Relaxed structures: Fm-3m Co2FeAl(100) on Pm-3m SrTiO3(100)

1 cell of Co2FeAl(100) on 1 of SrTiO3(100), with [01-1] along [010]; the film is strained by −2.2% and −2.2% in the plane and +2.5% along its normal. The learned potential PET-MAD placed the film on the substrate, for up to three pairs of terminations. DFT then relaxed up to 6 Å on each side of the interface, with the rest of the substrate held and the rest of the film rigid, and the same atoms of each slab alone.

The interface (5 Al, 10 Co, 5 Fe, 15 O, 5 Sr and 5 Ti atoms), relaxed in r2SCAN+rVV10:
45
Lattice="3.902 0 0 0 3.902 0 0 0 46.08" pbc="T T F"
O 1.948 1.948 6.802
Sr 0.004 0.002 7.011
O 3.901 1.949 8.748
Ti 1.952 1.952 8.703
O 1.95 3.9 8.747
O 1.95 1.949 10.714
Sr 0.002 0.001 10.756
O 1.951 0 12.649
O 0 1.951 12.649
Ti 1.951 1.951 12.649
Sr 0 0 14.6
O 1.951 1.951 14.6
O 1.951 0 16.551
O 0 1.951 16.551
Ti 1.951 1.951 16.551
Sr 0 0 18.502
O 1.951 1.951 18.502
Ti 1.95 1.952 20.439
O 1.952 0 20.47
O 0.001 1.95 20.454
Sr 0 0.001 22.381
O 1.952 1.951 22.404
O 0.001 1.951 24.312
Ti 1.952 1.951 24.31
O 1.952 0 24.456
Al 1.952 0 26.314
Fe 0.001 1.951 26.344
Co 0.001 0 27.724
Co 1.952 1.951 27.673
Fe 1.952 0 29.217
Al 0.001 1.951 29.198
Co 0.001 0 30.637
Co 1.952 1.951 30.627
Al 1.952 0 32.095
Fe 0.001 1.951 32.095
Co 0.001 0 33.541
Co 1.952 1.951 33.541
Fe 1.952 0 34.986
Al 0.001 1.951 34.986
Co 0.001 0 36.432
Co 1.952 1.951 36.432
Al 1.952 0 37.877
Fe 0.001 1.951 37.877
Co 0.001 0 39.322
Co 1.952 1.951 39.322

The strained slab of Fm-3m Co2FeAl(100) alone (5 Al, 10 Co and 5 Fe atoms), relaxed in r2SCAN+rVV10:
20
Lattice="3.902 0 0 0 3.902 0 0 0 26.88" pbc="T T F"
Al 1.952 0 6.881
Fe 0.001 1.951 6.988
Co 0.001 0 8.326
Co 1.952 1.951 8.326
Fe 1.952 0 9.832
Al 0.001 1.951 9.838
Co 0.001 0 11.26
Co 1.952 1.951 11.26
Al 1.952 0.001 12.717
Fe 0.001 1.951 12.717
Co 0.001 0.001 14.163
Co 1.952 1.951 14.163
Fe 1.952 0.001 15.608
Al 0.001 1.951 15.608
Co 0.001 0.001 17.054
Co 1.952 1.951 17.054
Al 1.952 0.001 18.499
Fe 0.001 1.951 18.499
Co 0.001 0.001 19.944
Co 1.952 1.951 19.944

The interface (5 Al, 10 Co, 5 Fe, 15 O, 5 Sr and 5 Ti atoms), relaxed in r2SCAN+rVV10:
45
Lattice="3.902 0 0 0 3.902 0 0 0 46.08" pbc="T T F"
O 1.948 1.948 6.844
Sr 0.004 0.002 7.053
Ti 1.952 1.952 8.745
O 3.901 1.949 8.79
O 1.95 3.9 8.789
Sr 0.002 0.001 10.798
O 1.95 1.949 10.756
O 1.951 0 12.691
O 0 1.951 12.691
Ti 1.951 1.951 12.691
Sr 0 0 14.642
O 1.951 1.951 14.642
O 1.951 0 16.593
O 0 1.951 16.593
Ti 1.951 1.951 16.593
Sr 0 0 18.544
O 1.951 1.951 18.544
O 1.951 0.001 20.491
Ti 1.946 1.95 20.489
O 0.001 1.952 20.491
O 1.951 1.952 22.434
Sr 3.899 3.901 22.431
O 1.95 0.001 24.338
O 3.901 1.953 24.338
Ti 1.95 1.952 24.376
Co 1.95 0.003 26.229
Co 3.901 1.952 26.229
Fe 3.901 0.003 27.682
Al 1.95 1.954 27.674
Co 1.95 0.003 29.111
Co 3.901 1.954 29.111
Al 3.901 0.003 30.572
Fe 1.95 1.954 30.568
Co 1.95 0.003 32.012
Co 3.901 1.954 32.012
Fe 3.901 0.003 33.458
Al 1.95 1.954 33.458
Co 1.95 0.003 34.903
Co 3.901 1.954 34.903
Al 3.901 0.003 36.349
Fe 1.95 1.954 36.349
Co 1.95 0.003 37.794
Co 3.901 1.954 37.794
Fe 3.901 0.003 39.239
Al 1.95 1.954 39.239

The strained slab of Fm-3m Co2FeAl(100) alone (5 Al, 10 Co and 5 Fe atoms), relaxed in r2SCAN+rVV10:
20
Lattice="3.902 0 0 0 3.902 0 0 0 26.88" pbc="T T F"
Co 1.949 0.003 6.817
Co 3.9 1.954 6.817
Al 1.949 1.954 8.345
Fe 3.9 0.003 8.399
Co 1.949 0.003 9.817
Co 3.9 1.954 9.817
Al 3.9 0.003 11.291
Fe 1.949 1.954 11.276
Co 1.949 0.003 12.717
Co 3.9 1.954 12.717
Fe 3.9 0.003 14.163
Al 1.949 1.954 14.163
Co 1.949 0.003 15.608
Co 3.9 1.954 15.608
Al 3.9 0.003 17.054
Fe 1.949 1.954 17.054
Co 1.949 0.003 18.499
Co 3.9 1.954 18.499
Fe 3.9 0.003 19.944
Al 1.949 1.954 19.944
